Relaxed crystal structures

CsGdTe4 (P4/nbm), relaxed in r2SCAN+rVV10:
{"group": "P4/nbm", "origin": 2, "cell": {"a": 6.879, "c": 9.425}, "sites": [["Cs", "2a", 0.25, 0.25, 0], ["Gd", "2b", 0.25, 0.25, 0.5], ["Te", "8m", 0.1061, 0.8939, 0.3048]]}

HgThTe4 (P4/nbm), relaxed in r2SCAN+rVV10:
{"group": "P4/nbm", "origin": 2, "cell": {"a": 6.816, "c": 9.313}, "sites": [["Hg", "2a", 0.25, 0.25, 0], ["Th", "2b", 0.25, 0.25, 0.5], ["Te", "8m", 0.1049, 0.8951, 0.2929]]}

NdInTe4 (P4/nbm), relaxed in r2SCAN+rVV10:
{"group": "P4/nbm", "origin": 2, "cell": {"a": 6.913, "c": 8.375}, "sites": [["In", "2a", 0.25, 0.25, 0], ["Nd", "2b", 0.25, 0.25, 0.5], ["Te", "8m", 0.1071, 0.8929, 0.2718]]}

CsCeTe4 (P4/nbm), relaxed in r2SCAN+rVV10:
{"group": "P4/nbm", "origin": 2, "cell": {"a": 6.983, "c": 9.477}, "sites": [["Cs", "2a", 0.25, 0.25, 0], ["Ce", "2b", 0.25, 0.25, 0.5], ["Te", "8m", 0.1085, 0.8915, 0.3005]]}
